Relaxed crystal structures

MgCu2Zn (Fm-3m), relaxed in r2SCAN:
{"group": "Fm-3m", "cell": {"a": 6.004}, "sites": [["Mg", "4a", 0, 0, 0], ["Zn", "4b", 0.5, 0.5, 0.5], ["Cu", "8c", 0.25, 0.25, 0.25]]}

Cu3Cd2Zn (P63/mmc), relaxed in r2SCAN:
{"group": "P6_3/mmc", "cell": {"a": 5.075, "c": 7.86}, "sites": [["Cd", "4f", "1/3", "2/3", 0.0635], ["Zn", "2a", 0, 0, 0], ["Cu", "6h", 0.8295, 0.659, 0.25]]}

Cu7Hg6 (I-43m), relaxed in r2SCAN:
{"group": "I-43m", "cell": {"a": 9.465}, "sites": [["Cu", "8c", 0.0951, 0.0951, 0.0951], ["Cu", "8c", 0.8437, 0.8437, 0.8437], ["Cu", "12e", 0.3357, 0, 0], ["Hg", "24g", 0.3018, 0.3018, 0.0542]]}

Cu7Cd6 (I-43m), relaxed in r2SCAN:
{"group": "I-43m", "cell": {"a": 9.335}, "sites": [["Cu", "8c", 0.0962, 0.0962, 0.0962], ["Cu", "8c", 0.8427, 0.8427, 0.8427], ["Cu", "12e", 0.3413, 0, 0], ["Cd", "24g", 0.3021, 0.3021, 0.0552]]}

MgCu3Zn2 (P4/mmm), relaxed in r2SCAN:
{"group": "P4/mmm", "cell": {"a": 2.979, "c": 9.018}, "sites": [["Mg", "1a", 0, 0, 0], ["Cu", "2h", 0.5, 0.5, 0.1916], ["Zn", "2g", 0, 0, 0.3417], ["Cu", "1d", 0.5, 0.5, 0.5]]}

Mg2Cu3Zn (P63/mmc), relaxed in PBEsol:
{"group": "P6_3/mmc", "cell": {"a": 4.994, "c": 7.913}, "sites": [["Mg", "4f", "1/3", "2/3", 0.0638], ["Zn", "2a", 0, 0, 0], ["Cu", "6h", 0.8292, 0.6584, 0.25]]}

MgCu6Zn5 (P-3m1), relaxed in r2SCAN:
{"group": "P-3m1", "cell": {"a": 4.168, "c": 10.203}, "sites": [["Mg", "1a", 0, 0, 0], ["Cu", "2d", "1/3", "2/3", 0.0933], ["Cu", "2c", 0, 0, 0.2563], ["Cu", "2d", "1/3", "2/3", 0.584], ["Zn", "2d", "1/3", "2/3", 0.8341], ["Zn", "2d", "1/3", "2/3", 0.3364], ["Zn", "1b", 0, 0, 0.5]]}

Cu6CdZn5 (P-3m1), relaxed in r2SCAN:
{"group": "P-3m1", "cell": {"a": 4.178, "c": 10.349}, "sites": [["Cd", "1a", 0, 0, 0], ["Cu", "2d", "1/3", "2/3", 0.1058], ["Cu", "2c", 0, 0, 0.2582], ["Cu", "2d", "1/3", "2/3", 0.5871], ["Zn", "2d", "1/3", "2/3", 0.8316], ["Zn", "2d", "1/3", "2/3", 0.3444], ["Zn", "1b", 0, 0, 0.5]]}

MgCu6Zn5 (C2/m), relaxed in r2SCAN:
{"group": "C2/m", "cell": {"a": 8.362, "b": 5.879, "c": 6.552, "beta": 107.46}, "sites": [["Mg", "2a", 0, 0, 0], ["Zn", "2b", 0, 0.5, 0], ["Zn", "4i", 0.1636, 0, 0.6681], ["Zn", "4i", 0.325, 0, 0.3224], ["Cu", "4e", 0.25, 0.25, 0], ["Cu", "8j", 0.0852, 0.2626, 0.3458]]}

MgCu6Zn5 (P3m1), relaxed in r2SCAN:
{"group": "P3m1", "cell": {"a": 4.168, "c": 10.333}, "sites": [["Cu", "1a", 0, 0, 0.995], ["Mg", "1a", 0, 0, 0.2482], ["Zn", "1a", 0, 0, 0.5111], ["Cu", "1a", 0, 0, 0.7534], ["Cu", "1b", "1/3", "2/3", 0.0958], ["Zn", "1b", "1/3", "2/3", 0.3657], ["Cu", "1b", "1/3", "2/3", 0.6069], ["Zn", "1b", "1/3", "2/3", 0.8509], ["Zn", "1c", "2/3", "1/3", 0.1327], ["Cu", "1c", "2/3", "1/3", 0.4077], ["Zn", "1c", "2/3", "1/3", 0.6595], ["Cu", "1c", "2/3", "1/3", 0.8987]]}
